Relaxed point defects in Ge2As2Se5 (P-3m1)

Each is one defect in a periodic cell, named by the atoms that it adds and removes. Nearby atoms may have rearranged, and its site needn't be the most stable one. Unless it was free, the lattice is the bulk crystal's, which may come from another functional.

Fe in place of one As atom (As13FeGe14Se35, charge +2, atomic moments summing to 3.1 μB), relaxed in r2SCAN+rVV10:
63
Lattice="7.698 6.6667 0 -1.9245 10 0 0 0 15.819" pbc="T T T"
Se 3.913 6.662 0.03
Se 5.713 9.99 0.034
Se 3.791 13.259 0.037
Se 1.849 9.961 0.055
Ge 3.965 8.881 1.636
Ge 2.011 12.247 1.622
Ge 0.058 2.227 1.688
Ge 5.756 5.579 1.661
Ge 0.054 8.902 1.655
Ge 1.908 5.565 1.783
Ge 5.741 12.17 1.753
Se 3.878 11.116 3.184
Se 0.007 4.429 3.267
Se 3.868 4.445 3.331
Se 1.89 7.71 3.274
Se 5.832 7.666 3.263
Se -0.152 10.992 3.298
Se 5.762 14.448 3.417
Fe 0.032 0.048 4.892
As 0.107 6.741 4.972
As 3.985 13.374 5.013
As 1.941 3.264 5.126
As 3.947 6.541 5.053
As 5.8 10.034 5.189
As 1.946 10.007 5.294
Se 5.913 5.538 6.336
Se -0.005 2.158 6.398
Se 2.049 5.472 6.425
Se 0.016 8.896 6.392
Se 5.813 12.164 6.481
Se 3.876 8.924 6.572
Se 1.848 12.181 6.56
Se -0.113 11.06 9.233
Se 5.767 7.717 9.298
Se 1.87 7.788 9.255
Se 3.675 11.138 9.331
Se 5.726 14.416 9.311
Se 3.845 4.525 9.398
Se -0.004 4.559 9.402
As 1.853 10.045 10.548
As 0.027 6.738 10.637
As -1.915 9.999 10.571
As 3.988 6.681 10.714
As 1.828 3.505 10.834
As 3.747 13.342 10.795
As 5.737 10.044 10.972
Se -0.033 2.278 12.479
Se 1.904 5.502 12.531
Se 5.731 5.519 12.547
Se 3.892 8.951 12.53
Se 5.716 12.179 12.53
Se 1.886 12.232 12.552
Se -0.035 8.892 12.664
Ge 3.884 4.43 14.066
Ge 0.067 4.461 14.111
Ge 3.866 11.167 14.088
Ge 5.855 14.518 14.137
Ge 1.841 7.807 14.194
Ge 5.692 7.825 14.181
Ge -0.02 11.136 14.245
Se 1.855 3.293 15.817
Se 0.06 6.677 15.777
Se 5.762 16.633 15.8

Mn in place of one As atom (As13Ge14MnSe35, charge +4, atomic moments summing to 2.5 μB), relaxed in r2SCAN+rVV10:
63
Lattice="7.698 6.6667 0 -1.9245 10 0 0 0 15.819" pbc="T T T"
Se 3.875 6.623 0.012
Se 5.793 10.001 0.018
Se 3.806 13.294 0.017
Ge 1.962 12.212 1.617
Ge 0.031 2.222 1.685
Ge 1.925 5.55 1.673
Ge 5.764 5.533 1.659
Ge 0 8.873 1.697
Ge 3.869 8.901 1.687
Ge 5.771 12.182 1.66
Se 0.005 4.41 3.233
Se 3.872 4.478 3.205
Se 1.951 7.826 3.24
Se 5.864 7.758 3.229
Se 3.858 11.075 3.166
Se -0.072 11.042 3.317
Se 5.807 14.498 3.281
Mn -1.893 10.01 4.893
As 1.955 3.311 5.125
As 3.88 6.618 5.096
As 0.024 6.735 5.071
As 1.974 9.904 5.071
As 5.877 10.021 5.075
As 3.827 13.355 5.116
Se 0.052 2.25 6.406
Se 5.854 5.555 6.373
Se 0.052 8.863 6.389
Se 5.843 12.249 6.443
Se 2.027 5.554 6.476
Se 3.896 8.865 6.476
Se 1.949 12.239 6.501
Se -0.058 11.092 9.338
Se 3.768 11.113 9.34
Se -0.056 4.48 9.374
Se 3.788 4.465 9.367
Se 1.863 7.785 9.366
Se 5.735 7.78 9.38
Se 5.693 14.45 9.401
As 1.903 3.385 10.722
As 1.919 10 10.665
As -0.055 6.663 10.793
As 3.811 6.68 10.803
As 7.672 6.658 10.758
As 5.785 9.971 10.802
As 3.783 13.314 10.803
Se 1.916 5.536 12.545
Se 3.849 8.889 12.55
Se -0.043 2.247 12.571
Se 5.74 5.561 12.566
Se -0.029 8.866 12.621
Se 1.906 12.231 12.593
Se 5.736 12.243 12.571
Ge 3.843 4.454 14.138
Ge 1.93 7.776 14.124
Ge 5.773 7.79 14.133
Ge 3.801 11.119 14.129
Ge -0.013 4.457 14.161
Ge -0.022 11.121 14.161
Ge 5.82 14.466 14.159
Se 1.912 3.36 15.802
Se -0.006 6.712 15.796
Se -1.923 9.997 15.808
Se 1.926 9.983 15.814

Mn in place of one As atom (As13Ge14MnSe35, charge +2, atomic moments summing to 2.5 μB), relaxed in r2SCAN+rVV10:
63
Lattice="7.698 6.6667 0 -1.9245 10 0 0 0 15.819" pbc="T T T"
Se 5.767 9.986 0.018
Se 3.808 13.294 -0.001
Ge 1.952 12.21 1.642
Ge 0.01 2.205 1.731
Ge 1.971 5.58 1.676
Ge 5.773 5.555 1.657
Ge 0.035 8.878 1.684
Ge 3.885 8.909 1.714
Ge 5.734 12.185 1.661
Se 3.865 4.426 3.227
Se 1.913 7.748 3.237
Se 3.834 11.088 3.185
Se -0.03 4.39 3.266
Se 5.838 7.745 3.27
Se -0.059 11.036 3.301
Se 5.768 14.486 3.346
Mn -1.916 9.978 4.942
As 5.89 10.026 5.048
As 1.941 3.259 5.086
As 0.011 6.725 5.057
As 3.857 13.376 5.085
As 3.869 6.598 5.157
As 1.952 9.915 5.159
Se 0.018 2.239 6.393
Se 5.788 5.496 6.449
Se 0.04 8.834 6.417
Se 2.001 5.515 6.475
Se 3.866 8.815 6.509
Se 1.911 12.152 6.5
Se 5.816 12.202 6.456
Se -0.069 11.099 9.316
Se 3.766 11.112 9.336
Se -0.04 4.509 9.391
Se 3.787 4.458 9.368
Se 1.888 7.805 9.372
Se 5.74 7.77 9.357
Se 5.734 14.48 9.371
As 0.009 0.048 10.723
As 1.914 3.426 10.731
As 1.939 10.045 10.701
As 3.904 6.719 10.797
As 0.023 6.758 10.781
As 5.802 10.059 10.821
As 3.813 13.368 10.788
Se -0.056 2.244 12.54
Se 1.9 5.537 12.523
Se 5.739 5.541 12.526
Se 3.839 8.886 12.519
Se 1.924 12.237 12.548
Se 5.745 12.22 12.518
Se -0.017 8.877 12.567
Ge 0.011 4.48 14.148
Ge 3.836 4.466 14.132
Ge 1.939 7.804 14.115
Ge 5.795 7.808 14.142
Ge 3.858 11.165 14.097
Ge 0.002 11.156 14.207
Ge 5.848 14.493 14.153
Se 1.893 3.319 15.769
Se 3.842 6.614 15.81
Se -0.01 6.672 15.782
Se 1.891 9.97 15.813
Se 5.765 16.653 15.77

Mn in place of one As atom (As13Ge14MnSe35, atomic moments summing to 3.9 μB), relaxed in r2SCAN+rVV10:
63
Lattice="7.698 6.6667 0 -1.9245 10 0 0 0 15.819" pbc="T T T"
Se 1.816 9.948 0.003
Se 5.701 9.937 0.03
Ge 0.072 8.888 1.58
Ge 0.063 2.275 1.718
Ge 5.772 5.594 1.679
Ge 3.953 8.925 1.694
Ge 1.997 12.219 1.655
Ge 5.766 12.2 1.72
Ge 1.954 5.556 1.751
Se 3.815 11.077 3.194
Se -0.04 4.384 3.254
Se 3.801 4.38 3.295
Se 1.871 7.694 3.286
Se 5.783 7.718 3.259
Se -0.101 11.045 3.36
Se 5.681 14.419 3.368
Mn -1.899 10.017 4.991
As 4.017 13.41 5.013
As 1.937 3.202 5.074
As 3.9 6.615 5.08
As 0.191 6.751 5.098
As 1.902 9.995 5.193
As 5.834 10.066 5.171
Se -0.066 2.249 6.437
Se 5.804 5.503 6.416
Se 2.01 5.563 6.471
Se 0.062 8.824 6.463
Se 3.84 8.835 6.503
Se 1.768 12.081 6.511
Se 5.768 12.184 6.499
Se 3.787 4.403 9.321
Se 5.732 7.761 9.335
Se 3.752 11.135 9.344
Se 5.689 14.45 9.314
Se -0.04 4.497 9.389
Se 1.867 7.763 9.35
Se -0.118 11.086 9.352
As 0.042 0.046 10.732
As 1.998 3.406 10.722
As 0.126 6.752 10.734
As 3.967 6.819 10.742
As 3.87 13.419 10.684
As 1.992 10.122 10.753
As 5.867 10.138 10.841
Se -0.061 2.227 12.514
Se 1.894 5.522 12.526
Se 5.718 5.529 12.53
Se 3.822 8.867 12.475
Se 1.879 12.181 12.521
Se 5.718 12.189 12.51
Se -0.05 8.896 12.553
Ge 0.092 4.488 14.106
Ge 1.936 7.786 14.141
Ge 5.803 7.818 14.137
Ge 3.915 11.179 14.097
Ge 5.846 14.548 14.134
Ge 3.901 4.505 14.151
Ge 0.042 11.18 14.152
Se 1.849 3.296 15.783
Se 3.794 6.599 15.795
Se -0.022 6.664 15.79
Se 3.78 13.24 15.801
Se 5.705 16.585 15.785

Mn in place of one As atom (As13Ge14MnSe35, charge -2, atomic moments summing to 4 μB), loosely relaxed in r2SCAN+rVV10:
63
Lattice="7.698 6.6667 0 -1.9245 10 0 0 0 15.819" pbc="T T T"
Ge 0 2.236 1.695
Ge 1.953 5.544 1.702
Ge 5.788 5.537 1.69
Ge 0.027 8.881 1.683
Ge 3.87 8.89 1.699
Ge 1.946 12.195 1.67
Ge 5.773 12.209 1.706
Se 3.844 11.073 3.243
Se -0.002 4.422 3.263
Se 3.859 4.415 3.276
Se 1.939 7.748 3.265
Se 5.819 7.74 3.288
Se -0.01 11.057 3.298
Se 5.77 14.447 3.3
Mn -1.898 9.972 5.023
As 1.908 3.257 5.088
As 3.879 6.585 5.064
As 0.044 6.685 5.121
As 1.928 9.952 5.079
As 5.809 9.969 5.076
As 3.877 13.351 5.088
Se 0.017 2.237 6.439
Se 5.758 5.484 6.446
Se 0.094 8.83 6.45
Se 3.884 8.86 6.447
Se 2.001 5.539 6.462
Se 1.912 12.179 6.451
Se 5.817 12.205 6.464
Se -0.041 4.461 9.371
Se 3.799 4.456 9.367
Se 1.878 7.782 9.374
Se 5.725 7.784 9.358
Se -0.055 11.131 9.361
Se 3.803 11.136 9.361
Se 5.73 14.471 9.353
As 1.92 3.387 10.749
As 1.922 10.066 10.742
As 0.003 6.734 10.762
As 3.844 6.701 10.76
As 7.684 6.71 10.755
As 5.783 10.049 10.756
As 3.849 13.388 10.781
Se -0.008 2.245 12.515
Se 1.905 5.569 12.521
Se 5.753 5.565 12.509
Se -0.012 8.903 12.519
Se 3.847 8.913 12.522
Se 1.922 12.233 12.504
Se 5.755 12.232 12.523
Ge 1.911 7.794 14.139
Ge 5.764 7.815 14.127
Ge -0.015 11.135 14.146
Ge 3.847 11.149 14.114
Ge -0.006 4.462 14.151
Ge 3.852 4.475 14.152
Ge 5.768 14.478 14.161
Se 1.911 3.329 15.791
Se 3.84 6.646 15.791
Se -0.009 6.663 15.798
Se -1.922 9.985 15.793
Se 1.899 9.993 15.816
Se 5.765 9.978 15.8
Se 3.848 13.33 15.8

Mn in place of one As atom (As13Ge14MnSe35, charge -4, atomic moments summing to 4 μB), loosely relaxed in r2SCAN+rVV10:
63
Lattice="7.698 6.6667 0 -1.9245 10 0 0 0 15.819" pbc="T T T"
Ge 5.775 12.2 1.643
Ge 5.802 5.54 1.749
Ge -0.034 8.79 1.746
Ge 3.788 8.851 1.743
Ge 1.96 12.234 1.656
Ge -0.076 2.229 1.763
Ge 1.931 5.508 1.775
Se 3.819 4.344 3.229
Se -0.036 4.403 3.204
Se 1.931 7.709 3.202
Se 3.762 11.044 3.188
Se 5.754 14.442 3.246
Se 5.79 7.738 3.274
Se -0.12 11.017 3.308
Mn 5.748 16.521 5
As 1.715 3.114 5.078
As 1.816 9.91 5.094
As 5.609 9.967 5.176
As 3.658 13.166 5.202
As 3.847 6.423 5.28
As -0.013 6.603 5.388
Se -0.044 2.104 6.4
Se 5.756 5.37 6.456
Se 0.041 8.873 6.506
Se 3.867 8.985 6.498
Se 1.83 12.171 6.451
Se 2.081 5.437 6.574
Se 5.942 12.279 6.615
Se 3.816 4.487 9.333
Se 1.957 7.814 9.341
Se 5.76 7.771 9.288
Se -0.032 11.167 9.321
Se 3.788 11.26 9.322
Se 5.751 14.523 9.302
Se 0.024 4.474 9.363
As 0.004 0.06 10.674
As 2.01 3.435 10.746
As 3.945 6.757 10.702
As 2.023 10.209 10.747
As 3.925 13.411 10.741
As 0.16 6.83 10.794
As 5.992 10.172 10.826
Se 1.957 12.259 12.446
Se 5.809 12.259 12.441
Se 0.004 2.311 12.469
Se 1.953 5.599 12.476
Se 5.796 5.613 12.486
Se 0.008 8.914 12.474
Se 3.851 8.944 12.503
Ge 0.015 4.468 14.141
Ge 1.998 7.837 14.097
Ge 5.774 7.8 14.11
Ge 5.842 14.531 14.149
Ge 3.858 4.514 14.171
Ge 3.88 11.128 14.163
Ge 0.024 11.154 14.223
Se 1.889 3.329 15.71
Se 3.848 6.647 15.721
Se 1.919 10.002 15.722
Se 5.762 10.017 15.741
Se 5.776 16.649 15.727
Se -0.029 6.68 15.797
Se 3.807 13.318 15.804

Mn in place of one As atom (As13Ge14MnSe35, charge -3, atomic moments summing to 4.6 μB), relaxed in r2SCAN+rVV10:
63
Lattice="7.698 6.6667 0 -1.9245 10 0 0 0 15.819" pbc="T T T"
Ge -0.01 2.232 1.702
Ge 1.951 5.534 1.703
Ge 5.8 5.542 1.683
Ge 0.018 8.87 1.69
Ge 3.871 8.879 1.708
Ge 1.946 12.196 1.673
Ge 5.778 12.207 1.701
Se 3.846 11.072 3.237
Se 0 4.423 3.257
Se 3.861 4.402 3.274
Se 1.951 7.742 3.255
Se 5.833 7.738 3.284
Se -0.033 11.045 3.315
Se 5.782 14.471 3.308
Mn -1.893 9.95 5.001
As 1.899 3.22 5.078
As 3.872 6.555 5.075
As 1.932 9.94 5.082
As 5.783 9.964 5.075
As 3.864 13.342 5.096
As 0.05 6.676 5.156
Se 0.009 2.2 6.396
Se 5.773 5.491 6.427
Se 0.093 8.853 6.444
Se 3.894 8.896 6.446
Se 1.915 12.175 6.443
Se 2.014 5.538 6.456
Se 5.825 12.213 6.461
Se 3.801 4.442 9.372
Se -0.043 4.452 9.383
Se 1.886 7.774 9.383
Se 5.714 7.777 9.374
Se -0.06 11.131 9.374
Se 3.794 11.14 9.357
Se 5.736 14.463 9.366
As 7.68 6.716 10.746
As 1.938 10.071 10.721
As 5.805 10.068 10.737
As 1.926 3.389 10.753
As 3.837 6.701 10.77
As 0.004 6.751 10.784
As 3.839 13.385 10.785
Se -0.002 2.268 12.519
Se 1.898 5.581 12.53
Se 5.754 5.575 12.521
Se -0.014 8.916 12.526
Se 3.852 8.927 12.531
Se 1.927 12.24 12.503
Se 5.759 12.243 12.529
Ge 1.909 7.801 14.119
Ge 5.745 7.817 14.113
Ge -0.027 11.134 14.139
Ge 3.835 11.139 14.112
Ge -0.007 4.461 14.154
Ge 3.838 4.473 14.15
Ge 5.77 14.479 14.154
Se 1.915 3.33 15.788
Se 3.847 6.648 15.785
Se -0.004 6.673 15.807
Se -1.92 9.991 15.786
Se 1.901 10.001 15.812
Se 5.772 9.997 15.803
Se 3.838 13.328 15.803

Mn in place of one As atom (As13Ge14MnSe35, charge -1, atomic moments summing to 4.6 μB), loosely relaxed in r2SCAN+rVV10:
63
Lattice="7.698 6.6667 0 -1.9245 10 0 0 0 15.819" pbc="T T T"
Se 1.885 9.991 -0.001
Ge 0.008 2.225 1.694
Ge 1.935 5.544 1.707
Ge 5.784 5.537 1.696
Ge 0.043 8.888 1.669
Ge 3.895 8.894 1.707
Ge 1.949 12.194 1.653
Ge 5.764 12.205 1.707
Se 3.848 11.08 3.24
Se -0.001 4.416 3.267
Se 3.858 4.429 3.284
Se 1.921 7.749 3.27
Se 5.815 7.747 3.293
Se -0.017 11.065 3.312
Se 5.749 14.439 3.32
Mn -1.899 9.976 5.031
As 1.914 3.261 5.085
As 3.869 6.588 5.082
As 0.048 6.694 5.108
As 1.927 9.96 5.093
As 5.827 9.988 5.086
As 3.884 13.37 5.064
Se 0.013 2.253 6.438
Se 5.752 5.483 6.447
Se 1.994 5.54 6.474
Se 0.087 8.822 6.454
Se 3.883 8.855 6.454
Se 1.898 12.17 6.464
Se 5.812 12.212 6.471
Se 5.73 7.785 9.341
Se 5.731 14.475 9.338
Se -0.037 4.478 9.363
Se 3.803 4.464 9.36
Se 1.883 7.791 9.356
Se -0.058 11.128 9.352
Se 3.796 11.132 9.357
As 0.015 6.722 10.731
As 3.868 6.704 10.747
As 0.004 0.032 10.763
As 1.913 3.382 10.766
As 5.774 10.036 10.785
As 1.922 10.059 10.757
As 3.841 13.384 10.766
Se -0.019 2.241 12.5
Se 1.906 5.559 12.516
Se 5.754 5.557 12.5
Se -0.014 8.898 12.516
Se 3.841 8.906 12.51
Se 1.918 12.23 12.501
Se 5.756 12.222 12.517
Ge 0.01 4.465 14.141
Ge 3.85 4.475 14.15
Ge 5.767 7.804 14.149
Ge 3.867 11.153 14.115
Ge 5.776 14.483 14.149
Ge 1.914 7.781 14.156
Ge -0.008 11.133 14.156
Se 1.913 3.328 15.789
Se 3.84 6.648 15.789
Se -0.009 6.671 15.792
Se 5.756 9.974 15.806
Se 3.844 13.324 15.802
Se 5.77 16.651 15.794

Mn in place of one As atom (As13Ge14MnSe35, charge +1, atomic moments summing to 3.2 μB), relaxed in r2SCAN+rVV10:
63
Lattice="7.698 6.6667 0 -1.9245 10 0 0 0 15.819" pbc="T T T"
Se 3.827 6.593 0.017
Se 1.829 9.925 0.019
Se 5.696 9.929 0.011
Ge 0.088 8.92 1.621
Ge 0.024 2.221 1.738
Ge 1.971 5.588 1.713
Ge 5.771 5.578 1.661
Ge 3.942 8.902 1.663
Ge 1.967 12.244 1.713
Ge 5.721 12.182 1.721
Se 1.87 7.687 3.234
Se 5.819 7.676 3.248
Se 3.826 11.077 3.198
Se -0.033 4.368 3.302
Se 3.852 4.412 3.274
Se -0.084 11.04 3.299
Se 5.707 14.391 3.386
Mn 0.012 0.01 4.993
As 3.967 13.412 4.994
As 1.941 3.23 5.121
As 0.112 6.724 5.053
As 5.895 10.088 5.122
As 3.87 6.612 5.187
As 1.933 9.96 5.28
Se -0.007 2.251 6.434
Se 5.798 5.494 6.434
Se 0.013 8.816 6.446
Se 2.001 5.519 6.497
Se 5.81 12.181 6.469
Se 3.827 8.817 6.583
Se 1.816 12.074 6.556
Se 5.734 7.743 9.326
Se 1.833 7.787 9.316
Se -0.119 11.074 9.309
Se 3.719 11.114 9.336
Se 5.697 14.417 9.326
Se -0.035 4.517 9.411
Se 3.797 4.456 9.358
As 0.027 0.072 10.688
As 0.045 6.781 10.71
As 1.93 10.079 10.689
As 3.82 13.402 10.746
As 1.93 3.475 10.774
As 3.975 6.761 10.765
As 5.799 10.108 10.885
Se -0.068 2.214 12.494
Se 1.88 5.497 12.544
Se 5.693 5.513 12.528
Se 3.835 8.888 12.488
Se 1.874 12.201 12.54
Se 5.703 12.179 12.506
Se -0.053 8.863 12.6
Ge 0.068 4.481 14.139
Ge 3.858 4.47 14.124
Ge 5.767 7.847 14.127
Ge 3.901 11.19 14.076
Ge 1.87 7.81 14.159
Ge 0.023 11.172 14.195
Ge 5.813 14.538 14.185
Se 1.854 3.272 15.767
Se -0.008 6.646 15.763
Se 3.81 13.244 15.809
Se 5.725 16.619 15.768
